Relaxed structures from a DFT study of these cases:
- Mo(CO)6 adsorbed on a full inhibitor layer of pivalic acid (bound by tBuCOOH + NH2* → C5H9O2* + NH3; 3.4 per nm²) on amorphous Si3N4 with 4.3 NH2 and 4.3 NH per nm²
- the reaction [C5H9O2]* + Mo(CO)6 → [C5H9O2]Mo(CO)5* + CO at a full inhibitor layer of pivalic acid (bound by tBuCOOH + NH2* → C5H9O2* + NH3; 3.4 per nm²) on amorphous Si3N4 with 4.3 NH2 and 4.3 NH per nm²
- the reaction Mo(CO)6 → MoC6O6(NH2)* (in which the surface's Si-N bond parts, with what it took from the surface in brackets) at a full inhibitor layer of pivalic acid (bound by tBuCOOH + NH2* → C5H9O2* + NH3; 3.4 per nm²) on amorphous Si3N4 with 4.3 NH2 and 4.3 NH per nm²
- the reaction Mo(CO)6 → Mo(CO)5* + CO at a full inhibitor layer of pivalic acid (bound by tBuCOOH + NH2* → C5H9O2* + NH3; 3.4 per nm²) on amorphous Si3N4 with 4.3 NH2 and 4.3 NH per nm²
- Mo(CO)6 adsorbed on a full inhibitor layer of pivalic acid (bound by tBuCOOH + NH2* → C5H9O2* + NH3; 3.4 per nm²), less one molecule per cell, on amorphous Si3N4 with 4.3 NH2 and 4.3 NH per nm²
- the reaction [C5H9O2]* + Mo(CO)6 → [C5H9O2]Mo(CO)5* + CO at a full inhibitor layer of pivalic acid (bound by tBuCOOH + NH2* → C5H9O2* + NH3; 3.4 per nm²), less one molecule per cell, on amorphous Si3N4 with 4.3 NH2 and 4.3 NH per nm²
- the reaction Mo(CO)6 → Mo(CO)5* + CO at a full inhibitor layer of pivalic acid (bound by tBuCOOH + NH2* → C5H9O2* + NH3; 3.4 per nm²), less one molecule per cell, on amorphous Si3N4 with 4.3 NH2 and 4.3 NH per nm²
- the reaction Mo(CO)6 → MoC6O6(NH2)* (in which the surface's Si-N bond parts, with what it took from the surface in brackets) at a full inhibitor layer of pivalic acid (bound by tBuCOOH + NH2* → C5H9O2* + NH3; 3.4 per nm²), less one molecule per cell, on amorphous Si3N4 with 4.3 NH2 and 4.3 NH per nm²

They can include metastable forms and reference structures, such as a clean host or a free molecule. Learned potentials proposed many of the starting structures, and made any amorphous part.

A slab (C25H56MoN42O13Si31), relaxed in r2SCAN+rVV10 with the first 39 atoms held:
168
Lattice="10.7284 0 0 0.5929 10.8538 0 0 0 30" pbc="T T F"
H 2.188 4.547 6
H 5.754 2.33 6.18
H 10.494 4.261 6.169
H 3.997 7.335 6.398
H 6.981 8.052 6.418
H 3.483 2.948 6.589
H 6.258 10.457 6.727
H 5.228 4.859 6.786
Si 1.007 4.577 6.898
H 1.956 8.568 7.009
H 10.335 1.802 7.178
N 3.734 6.919 7.282
Si 5.192 1.868 7.478
N 3.711 2.662 7.536
N 8.811 6.255 7.483
H 2.967 10.382 7.474
N 5.474 0.144 7.553
H 8.732 0.884 7.606
H 11.187 8.916 7.608
N 0.959 6.191 7.706
Si 7.428 7.49 7.714
N 8.138 0.096 7.828
Si 4.791 5.75 7.882
Si 2.231 7.385 7.867
N 10.335 8.554 8.019
N 1.193 3.546 8.275
Si 10.277 6.88 8.401
N 3.258 10.443 8.433
Si 10.619 2.415 8.501
N 6.178 6.616 8.522
Si 6.697 0.455 8.707
N 6.376 2.136 8.839
Si 2.889 3.427 8.774
Si 9.291 9.658 8.783
Si 8.696 4.95 8.914
N 7.897 8.588 8.904
N 9.094 3.269 8.985
N 3.942 4.813 9.137
N 2.371 7.853 9.543
Si 2.26 0.801 9.616
N 0.542 1.15 9.573
Si 3.479 9.261 9.641
Si 7.498 3.031 9.821
N 9.793 5.972 9.782
N 7.274 4.74 9.891
N 3.063 2.28 10.014
N 4.983 8.646 10.021
Si 6.64 8.92 10.035
Si 6.423 6.198 10.213
N 7.117 10.53 10.334
N 9.666 10.531 10.302
Si 3.931 5.079 10.836
N 3.416 10.567 10.807
Si 10.536 0.276 10.916
Si 1.985 7.06 11.118
N 7.018 7.591 11.101
N 5.011 6.277 11.233
N 2.319 5.325 11.346
N 7.775 2.442 11.43
Si 10.041 5.748 11.437
Si 8.453 10.306 11.487
Si 3.648 2.448 11.637
N 4.653 3.783 11.64
Si 4.731 7.937 11.628
N 0.969 9.687 11.62
N 10.527 4.086 11.721
N 0.401 7.039 11.752
N 3.06 8.008 12.115
N 4.746 1.252 12.165
Si 4.382 10.698 12.249
N 10.499 1.367 12.308
Si 9.426 2.781 12.258
N 8.982 8.831 12.313
Si 6.459 1.683 12.439
Si 1.408 4.21 12.352
Si 10.659 8.557 12.428
H 5.021 4.074 12.538
N 8.742 6.026 12.514
Si 7.94 7.5 12.517
N 2.218 2.689 12.633
N 5.291 9.283 12.603
Si 2.16 9.347 12.832
N 7.405 0.35 12.854
H 8.544 5.256 13.155
Si 1.292 1.353 13.281
N 2.96 10.812 13.322
H 5.477 9.15 13.588
H 7.88 10.678 13.708
O 6.289 2.733 13.761
N 8.991 3.404 13.792
O 1.044 4.705 13.934
O 6.984 7.515 13.904
N 0.901 8.769 13.865
H 8.222 3.043 14.326
H 9.772 3.668 14.377
O 2.592 6.204 14.516
H 1.074 8.029 14.528
H 4.316 4.392 14.658
H 10.053 10.458 14.662
H 9.114 1.328 14.799
C 1.62 5.55 14.805
O 0.883 1.589 14.881
C 5.819 2.157 14.893
O 5.629 0.966 14.961
H 4.483 7.676 14.975
C 7.323 8.077 15.096
H 9.643 5.659 15.208
C 9.172 0.397 15.347
H 6.852 4.721 15.264
O 8.399 8.596 15.267
H 3.425 3.073 15.442
H 5.321 6.197 15.379
C 4.213 3.819 15.58
H 10.263 7.26 15.604
H 8.185 0.153 15.745
H 5.212 9.86 15.673
C 5.056 7.177 15.757
C 10.229 6.224 15.935
C 5.522 3.136 15.993
C 0.799 0.984 16.089
H 10.829 3.6 16.105
C 0.895 5.62 16.147
C 6.657 4.141 16.167
C 6.258 8 16.179
H 3.906 4.513 16.363
H 0.542 9.266 16.427
C 10.141 0.5 16.507
H 7.579 3.636 16.465
C 5.763 9.412 16.5
H 4.386 7.053 16.608
C 0.733 4.22 16.735
H 1.933 7.46 16.689
O 1.768 0.937 16.831
H 6.579 10.08 16.77
H 1.689 3.71 16.858
H 9.699 6.214 16.89
H 9.203 2.406 16.975
H 6.386 4.824 16.97
C 1.682 6.49 17.12
H 4.491 1.661 17.167
C 10.864 9.971 17.151
C 5.31 2.369 17.283
H 7.443 6.506 17.266
H 5.078 9.337 17.346
H 2.612 6.009 17.425
C 6.944 7.456 17.443
H 9.868 9.622 17.432
C 9.576 1.529 17.506
H 6.205 1.812 17.565
H 0.263 4.302 17.718
H 7.691 8.166 17.8
H 8.742 1.075 18.045
H 1.089 6.656 18.021
H 0.769 9.977 18.034
H 5.066 3.062 18.091
H 10.314 1.863 18.232
H 6.195 7.318 18.225
C 4.329 0.337 19.218
C 2.906 9.362 19.245
Mo 2.308 0.547 19.305
O 3.01 8.221 19.292
O 5.44 0.146 19.44
C 2.491 2.586 19.409
O 2.654 3.714 19.525
C 0.406 0.564 20.053
O 10.169 0.518 20.67
C 2.71 0.442 21.198
O 2.949 0.378 22.323

A slab (C21H49MoN43O12Si31), relaxed in r2SCAN+rVV10 with the first 39 atoms held:
157
Lattice="10.7284 0 0 0.5929 10.8538 0 0 0 30" pbc="T T F"
H 2.188 4.547 6
H 5.754 2.33 6.18
H 10.494 4.261 6.169
H 3.997 7.335 6.398
H 6.981 8.052 6.418
H 3.483 2.948 6.589
H 6.258 10.457 6.727
H 5.228 4.859 6.786
Si 1.007 4.577 6.898
H 1.956 8.568 7.009
H 10.335 1.802 7.178
N 3.734 6.919 7.282
Si 5.192 1.868 7.478
N 3.711 2.662 7.536
N 8.811 6.255 7.483
H 2.967 10.382 7.474
N 5.474 0.144 7.553
H 8.732 0.884 7.606
H 11.187 8.916 7.608
N 0.959 6.191 7.706
Si 7.428 7.49 7.714
N 8.138 0.096 7.828
Si 4.791 5.75 7.882
Si 2.231 7.385 7.867
N 10.335 8.554 8.019
N 1.193 3.546 8.275
Si 10.277 6.88 8.401
N 3.258 10.443 8.433
Si 10.619 2.415 8.501
N 6.178 6.616 8.522
Si 6.697 0.455 8.707
N 6.376 2.136 8.839
Si 2.889 3.427 8.774
Si 9.291 9.658 8.783
Si 8.696 4.95 8.914
N 7.897 8.588 8.904
N 9.094 3.269 8.985
N 3.942 4.813 9.137
N 2.371 7.853 9.543
Si 2.269 0.798 9.613
N 0.547 1.14 9.553
Si 3.485 9.261 9.633
Si 7.497 3.028 9.844
N 9.801 5.962 9.786
N 7.271 4.738 9.885
N 3.083 2.265 10
N 4.981 8.639 10.027
Si 6.64 8.917 10.035
Si 6.419 6.193 10.213
N 7.098 10.531 10.341
N 9.641 10.54 10.305
Si 3.924 5.092 10.83
N 3.434 10.564 10.804
Si 10.528 0.266 10.88
Si 1.96 7.074 11.112
N 7.036 7.584 11.085
N 5.008 6.286 11.237
N 2.301 5.346 11.31
Si 10.033 5.749 11.446
N 7.795 2.467 11.467
Si 8.422 10.351 11.501
Si 3.672 2.45 11.622
N 4.651 3.794 11.605
Si 4.703 7.936 11.632
N 0.967 9.676 11.575
N 10.518 4.112 11.812
N 11.103 7.059 11.755
N 3.036 7.996 12.144
N 4.751 1.264 12.232
N 10.504 1.357 12.256
Si 9.433 2.762 12.282
Si 1.435 4.236 12.348
N 8.953 8.867 12.336
Si 4.395 10.703 12.251
Si 10.632 8.586 12.417
H 5.034 4.054 12.51
N 8.701 6.004 12.487
Si 7.943 7.506 12.494
Si 6.458 1.777 12.572
N 2.222 2.708 12.57
N 5.286 9.267 12.614
Si 2.138 9.369 12.814
N 7.405 0.393 12.892
Si 1.295 1.378 13.178
H 8.617 5.354 13.26
N 2.951 10.825 13.294
H 5.495 9.112 13.592
H 7.919 10.696 13.734
N 0.856 8.846 13.849
N 6.201 2.819 13.887
N 9.059 3.176 13.924
O 1.207 4.834 13.926
O 7.019 7.507 13.917
H 6.912 3.441 14.235
H 5.335 2.816 14.405
H 9.872 3.563 14.392
H 8.725 2.399 14.485
O 3.342 5.202 14.496
H 0.928 8.166 14.588
O 0.811 1.594 14.766
C 2.177 5.106 14.814
C 7.654 7.38 15.1
H 5.881 5.295 15.211
O 8.857 7.484 15.2
H 4.833 7.484 15.274
O 2.809 1.893 15.749
C 1.694 1.432 15.779
H 10.879 10.477 15.833
H 10.27 5.082 15.883
H 0.57 7.187 16.041
H 2.572 9.656 15.991
O 6.839 0.023 16.053
H 7.413 4.954 16.068
C 6.469 5.506 16.106
H 2.352 7.382 16.131
H 5.563 8.862 16.134
C 1.67 5.313 16.247
C 6.727 7.018 16.247
C 5.402 7.78 16.158
H 0.36 3.563 16.303
C 0.324 4.635 16.5
C 1.493 6.818 16.494
H 9.791 1.077 16.717
C 10.434 0.194 16.752
C 1.169 0.588 16.935
C 2.651 10.188 16.94
H 2.971 3.746 17.012
H 5.902 5.154 16.97
H 4.793 7.558 17.038
H 3.657 5.366 17.097
H 3.695 10.467 17.092
C 6.806 0.276 17.166
C 2.739 4.79 17.205
H 10.772 4.775 17.547
H 8.372 6.748 17.64
H 1.409 6.992 17.571
C 7.436 7.303 17.567
H 10.716 10.428 17.596
H 7.673 8.365 17.659
H 2.339 9.52 17.746
C 1.373 1.351 18.248
H 2.386 4.89 18.234
H 0.75 2.245 18.295
H 2.414 1.653 18.36
H 6.789 7.019 18.4
O 8.965 2.949 18.833
O 4.671 3.073 18.91
C 8.201 2.11 18.962
C 5.388 2.187 18.958
H 1.104 0.703 19.087
Mo 6.754 0.672 19.186
C 5.847 10.132 19.39
O 5.013 9.361 19.506
C 8.767 10.085 19.545
O 9.555 9.296 19.789
C 6.699 1.013 21.207
O 6.674 1.197 22.333

A slab (C21H49MoN43O12Si31), relaxed in r2SCAN+rVV10 with the first 39 atoms held:
157
Lattice="10.7284 0 0 0.5929 10.8538 0 0 0 30" pbc="T T F"
H 2.188 4.547 6
H 5.754 2.33 6.18
H 10.494 4.261 6.169
H 3.997 7.335 6.398
H 6.981 8.052 6.417
H 3.483 2.948 6.589
H 6.258 10.457 6.727
H 5.228 4.859 6.786
Si 1.007 4.577 6.898
H 1.956 8.568 7.009
H 10.335 1.802 7.178
N 3.734 6.919 7.282
Si 5.192 1.868 7.478
N 3.711 2.662 7.536
N 8.811 6.255 7.483
H 2.967 10.382 7.474
N 5.474 0.144 7.553
H 8.732 0.884 7.606
H 11.187 8.916 7.608
N 0.959 6.191 7.706
Si 7.428 7.49 7.714
N 8.138 0.096 7.828
Si 4.791 5.75 7.882
Si 2.231 7.385 7.867
N 10.335 8.554 8.019
N 1.193 3.546 8.275
Si 10.277 6.88 8.401
N 3.258 10.443 8.433
Si 10.619 2.415 8.501
N 6.178 6.616 8.522
Si 6.697 0.455 8.707
N 6.376 2.136 8.839
Si 2.889 3.427 8.774
Si 9.291 9.658 8.783
Si 8.696 4.95 8.914
N 7.897 8.588 8.904
N 9.094 3.269 8.985
N 3.942 4.813 9.137
N 2.371 7.853 9.543
N 0.546 1.136 9.549
Si 2.268 0.8 9.612
Si 3.486 9.262 9.635
Si 7.498 3.025 9.842
N 9.796 5.967 9.783
N 7.276 4.738 9.895
N 3.075 2.269 10.006
N 4.985 8.644 10.025
Si 6.644 8.921 10.036
Si 6.42 6.194 10.211
N 7.105 10.532 10.344
N 9.647 10.532 10.307
Si 3.928 5.089 10.832
N 3.431 10.567 10.805
Si 10.534 0.262 10.881
Si 1.972 7.068 11.112
N 7.032 7.586 11.084
N 5.01 6.285 11.235
N 2.31 5.34 11.332
Si 10.037 5.744 11.44
N 7.797 2.447 11.458
Si 8.431 10.347 11.509
Si 3.671 2.454 11.629
N 4.655 3.791 11.601
Si 4.718 7.939 11.63
N 0.972 9.677 11.589
N 0.385 7.05 11.742
N 10.511 4.092 11.756
N 3.049 7.995 12.138
N 4.753 1.269 12.236
N 10.512 1.353 12.251
Si 9.437 2.752 12.259
Si 1.415 4.226 12.344
N 8.971 8.854 12.331
Si 4.395 10.709 12.252
Si 10.648 8.57 12.412
H 5.093 4.03 12.487
N 8.742 6.032 12.519
Si 7.941 7.512 12.495
Si 6.466 1.762 12.574
N 2.224 2.714 12.593
N 5.289 9.277 12.611
Si 2.154 9.364 12.813
N 7.406 0.377 12.908
Si 1.294 1.377 13.194
H 8.497 5.299 13.175
N 2.954 10.826 13.302
H 5.445 9.142 13.601
H 7.925 10.66 13.744
N 6.213 2.855 13.855
N 9.061 3.183 13.895
O 1.042 4.828 13.885
O 6.995 7.452 13.873
N 0.889 8.796 13.851
H 6.948 3.439 14.222
H 9.872 3.589 14.349
H 5.371 2.821 14.41
H 8.748 2.409 14.471
H 1.029 8.078 14.546
O 0.77 1.592 14.762
O 2.978 5.45 14.828
C 1.781 5.313 14.894
H 5.919 5.481 15.014
H 4.491 7.445 14.954
H 9.723 5.554 15.137
C 7.209 7.959 15.106
O 7.966 8.876 15.32
H 10.31 7.196 15.401
O 5.309 0.239 15.536
H 10.819 10.377 15.616
C 1.567 1.392 15.84
C 10.279 6.191 15.823
O 2.679 1.853 15.918
C 4.897 7.81 15.899
H 4.861 8.9 15.923
H 7.367 5.383 16.042
C 6.349 5.772 15.972
H 2.491 9.616 16.029
C 0.935 5.617 16.141
C 6.323 7.293 16.143
H 10.875 3.586 16.294
H 9.573 0.895 16.522
H 1.932 7.504 16.539
C 10.26 0.047 16.57
C 5.564 0.647 16.57
H 4.249 7.435 16.691
H 5.748 5.313 16.76
H 9.715 6.258 16.757
C 0.946 0.503 16.915
C 0.742 4.287 16.88
C 1.702 6.57 17.05
C 2.473 10.14 16.986
O 8.312 3.199 17.066
H 1.699 3.827 17.113
H 3.489 10.452 17.224
H 10.497 10.22 17.345
H 2.638 6.122 17.38
C 7.484 2.571 17.544
C 6.78 7.7 17.539
H 7.819 7.423 17.721
H 6.698 8.78 17.67
H 10.936 4.48 17.814
H 2.122 9.455 17.76
H 1.095 6.803 17.928
C 4.662 2.95 18.148
O 3.943 3.832 18.071
C 0.966 1.225 18.266
H 0.242 2.04 18.293
H 6.15 7.213 18.286
Mo 6.027 1.438 18.422
H 1.955 1.633 18.48
C 7.998 10.833 18.863
H 0.708 0.514 19.054
O 8.752 10.042 19.194
C 4.605 0.263 19.338
O 4.438 10.453 19.871
C 6.472 2.298 20.225
O 6.722 2.793 21.224

A slab (C21H49MoN43O12Si31), relaxed in r2SCAN+rVV10 with the first 39 atoms held:
157
Lattice="10.7284 0 0 0.5929 10.8538 0 0 0 30" pbc="T T F"
H 2.188 4.547 6
H 5.754 2.33 6.18
H 10.494 4.261 6.169
H 3.997 7.335 6.398
H 6.981 8.052 6.418
H 3.483 2.948 6.589
H 6.258 10.457 6.727
H 5.228 4.859 6.786
Si 1.007 4.577 6.898
H 1.956 8.568 7.009
H 10.335 1.802 7.178
N 3.734 6.919 7.282
Si 5.192 1.868 7.478
N 3.711 2.662 7.536
N 8.811 6.255 7.483
H 2.967 10.382 7.474
N 5.474 0.144 7.553
H 8.732 0.884 7.606
H 11.187 8.916 7.608
N 0.959 6.191 7.706
Si 7.428 7.49 7.714
N 8.138 0.096 7.828
Si 4.791 5.75 7.882
Si 2.231 7.385 7.867
N 10.335 8.554 8.019
N 1.193 3.546 8.275
Si 10.277 6.88 8.401
N 3.258 10.443 8.433
Si 10.619 2.415 8.501
N 6.178 6.616 8.522
Si 6.697 0.455 8.707
N 6.376 2.136 8.839
Si 2.889 3.427 8.774
Si 9.291 9.658 8.783
Si 8.696 4.95 8.914
N 7.897 8.588 8.904
N 9.094 3.269 8.985
N 3.942 4.813 9.137
N 2.371 7.853 9.543
Si 2.269 0.798 9.612
N 0.547 1.14 9.553
Si 3.485 9.261 9.633
Si 7.497 3.028 9.843
N 9.801 5.962 9.786
N 7.271 4.738 9.885
N 3.083 2.265 10
N 4.981 8.639 10.028
Si 6.64 8.917 10.036
Si 6.419 6.193 10.213
N 7.098 10.531 10.341
N 9.641 10.54 10.305
Si 3.924 5.092 10.831
N 3.434 10.564 10.803
Si 10.529 0.266 10.881
Si 1.96 7.074 11.112
N 7.037 7.584 11.084
N 5.008 6.286 11.237
N 2.301 5.346 11.311
Si 10.033 5.749 11.446
N 7.796 2.466 11.466
Si 8.422 10.351 11.501
Si 3.673 2.451 11.622
N 4.651 3.794 11.605
Si 4.703 7.936 11.632
N 0.967 9.676 11.575
N 10.517 4.112 11.812
N 11.102 7.059 11.756
N 3.036 7.996 12.143
N 4.751 1.265 12.232
N 10.504 1.357 12.256
Si 9.433 2.762 12.281
Si 1.435 4.236 12.348
N 8.953 8.867 12.337
Si 4.395 10.703 12.251
Si 10.632 8.586 12.418
H 5.041 4.05 12.508
N 8.701 6.004 12.487
Si 7.943 7.506 12.494
Si 6.459 1.777 12.571
N 2.222 2.708 12.571
N 5.286 9.267 12.614
Si 2.138 9.368 12.814
N 7.405 0.393 12.893
Si 1.296 1.378 13.178
H 8.616 5.355 13.261
N 2.952 10.825 13.294
H 5.492 9.111 13.593
H 7.917 10.695 13.734
N 0.857 8.845 13.85
N 6.2 2.826 13.881
N 9.062 3.172 13.926
O 1.203 4.833 13.926
O 7.018 7.506 13.916
H 6.921 3.431 14.239
H 5.343 2.806 14.414
H 9.872 3.569 14.389
H 8.741 2.39 14.487
O 3.332 5.235 14.495
H 0.929 8.165 14.589
O 0.814 1.594 14.767
C 2.17 5.122 14.813
C 7.651 7.38 15.1
H 5.879 5.295 15.215
O 8.854 7.481 15.202
H 4.826 7.484 15.272
O 2.816 1.904 15.74
C 1.703 1.437 15.776
H 10.9 10.469 15.844
H 10.262 5.082 15.884
H 0.554 7.194 16.046
H 2.597 9.662 15.99
O 6.836 0.03 16.054
H 7.405 4.958 16.083
C 6.461 5.511 16.112
H 2.335 7.395 16.145
H 5.559 8.868 16.118
C 1.66 5.322 16.247
C 6.721 7.024 16.247
C 5.396 7.787 16.152
H 0.36 3.565 16.296
C 0.319 4.636 16.498
C 1.476 6.826 16.501
H 9.808 1.067 16.727
C 10.456 0.188 16.761
C 1.189 0.592 16.935
C 2.679 10.197 16.937
H 2.974 3.76 17.003
H 5.889 5.164 16.975
H 4.788 7.573 17.034
H 3.647 5.385 17.099
H 3.722 10.482 17.082
C 6.807 0.287 17.166
C 2.734 4.802 17.203
H 10.767 4.77 17.546
H 8.362 6.76 17.644
H 1.386 6.993 17.578
C 7.427 7.314 17.568
H 10.747 10.422 17.608
H 7.663 8.376 17.656
H 2.377 9.529 17.747
C 1.395 1.358 18.246
H 2.379 4.893 18.232
H 0.77 2.251 18.293
H 2.436 1.664 18.354
H 6.778 7.033 18.4
O 8.979 2.952 18.818
C 8.209 2.118 18.948
O 4.686 3.101 18.9
C 5.397 2.21 18.954
H 1.131 0.711 19.087
Mo 6.756 0.689 19.184
C 5.842 10.157 19.391
O 5.006 9.39 19.514
C 8.762 10.094 19.545
O 9.546 9.301 19.786
C 6.712 1.044 21.204
O 6.689 1.236 22.329

A slab (C15H49N43O6Si31), relaxed in r2SCAN+rVV10 with the first 39 atoms held:
144
Lattice="10.7284 0 0 0.5929 10.8538 0 0 0 27.5" pbc="T T F"
H 2.188 4.547 6
H 5.754 2.33 6.18
H 10.494 4.261 6.169
H 3.997 7.335 6.398
H 6.981 8.052 6.417
H 3.483 2.948 6.589
H 6.258 10.457 6.727
H 5.228 4.859 6.786
Si 1.007 4.577 6.898
H 1.956 8.568 7.009
H 10.335 1.802 7.178
N 3.734 6.919 7.282
Si 5.192 1.868 7.478
N 3.711 2.662 7.536
N 8.811 6.255 7.483
H 2.967 10.382 7.474
N 5.474 0.144 7.553
H 8.732 0.884 7.605
H 11.187 8.916 7.608
N 0.959 6.191 7.706
Si 7.428 7.49 7.714
N 8.138 0.096 7.828
Si 4.791 5.75 7.882
Si 2.231 7.385 7.867
N 10.335 8.554 8.019
N 1.193 3.546 8.275
Si 10.277 6.88 8.401
N 3.258 10.443 8.433
Si 10.619 2.415 8.501
N 6.178 6.616 8.522
Si 6.697 0.455 8.707
N 6.376 2.136 8.839
Si 2.889 3.427 8.774
Si 9.291 9.658 8.783
Si 8.696 4.95 8.914
N 7.897 8.588 8.904
N 9.094 3.269 8.985
N 3.942 4.813 9.137
N 2.371 7.853 9.543
Si 2.269 0.799 9.613
N 0.548 1.141 9.552
Si 3.483 9.262 9.634
Si 7.497 3.028 9.845
N 9.803 5.959 9.785
N 7.27 4.738 9.883
N 3.082 2.266 10.002
N 4.98 8.64 10.028
Si 6.639 8.918 10.034
Si 6.418 6.192 10.213
N 7.096 10.532 10.34
N 9.639 10.546 10.303
Si 3.924 5.09 10.83
N 3.434 10.565 10.804
Si 10.528 0.27 10.879
Si 1.96 7.072 11.11
N 7.03 7.586 11.086
N 5.006 6.285 11.236
N 2.3 5.345 11.304
Si 10.034 5.749 11.445
N 7.795 2.467 11.469
Si 8.42 10.357 11.497
Si 3.669 2.449 11.626
N 4.649 3.792 11.609
Si 4.702 7.935 11.631
N 0.967 9.679 11.571
N 10.522 4.118 11.828
N 11.102 7.06 11.751
N 3.034 7.993 12.145
N 4.748 1.263 12.237
N 10.5 1.359 12.253
Si 9.433 2.765 12.288
N 8.952 8.871 12.324
Si 4.39 10.701 12.256
Si 1.443 4.236 12.35
Si 10.63 8.589 12.408
H 5.018 4.058 12.517
N 8.694 6.001 12.474
Si 7.946 7.508 12.488
Si 6.455 1.782 12.573
N 2.219 2.703 12.576
N 5.282 9.265 12.618
Si 2.133 9.365 12.815
N 7.402 0.396 12.895
Si 1.29 1.373 13.184
H 8.626 5.365 13.261
N 2.944 10.822 13.295
H 5.474 9.102 13.599
H 7.897 10.683 13.725
N 0.846 8.839 13.844
N 6.203 2.822 13.89
N 9.06 3.186 13.929
O 1.266 4.851 13.931
O 7.054 7.526 13.931
H 6.913 3.45 14.23
H 5.336 2.831 14.404
H 9.876 3.572 14.393
O 3.437 5.129 14.417
H 8.724 2.416 14.497
H 0.911 8.134 14.559
O 0.757 1.587 14.757
C 2.282 5.087 14.778
C 7.733 7.403 15.091
O 8.942 7.462 15.138
H 4.937 7.544 15.337
H 5.967 5.328 15.367
C 1.59 1.494 15.817
O 2.743 1.849 15.772
H 10.428 5.146 15.939
H 2.543 7.392 16.007
H 1.653 9.764 16.04
H 9.766 0.355 16.121
H 0.762 7.215 16.08
H 7.539 5.035 16.162
C 1.844 5.327 16.228
C 6.595 5.583 16.222
C 5.519 7.856 16.206
H 5.68 8.937 16.165
H 0.496 3.616 16.346
C 6.848 7.102 16.285
C 0.491 4.688 16.536
C 1.715 6.842 16.458
C 0.949 0.84 17.035
C 10.15 0.886 16.993
H 9.779 1.913 16.969
H 3.141 3.737 16.972
H 3.864 5.347 16.987
C 2.003 10.227 16.963
H 3.092 10.161 17.004
H 6.078 5.265 17.13
H 4.927 7.645 17.1
C 2.942 4.793 17.151
H 1.73 7.039 17.533
H 10.978 4.843 17.591
H 8.537 6.909 17.634
C 7.598 7.457 17.567
H 7.828 8.524 17.605
H 1.582 9.679 17.81
H 9.753 0.408 17.892
H 2.635 4.926 18.191
C 1.484 1.484 18.313
H 2.574 1.489 18.316
H 1.137 2.514 18.416
H 6.98 7.206 18.431
H 1.133 0.919 19.179
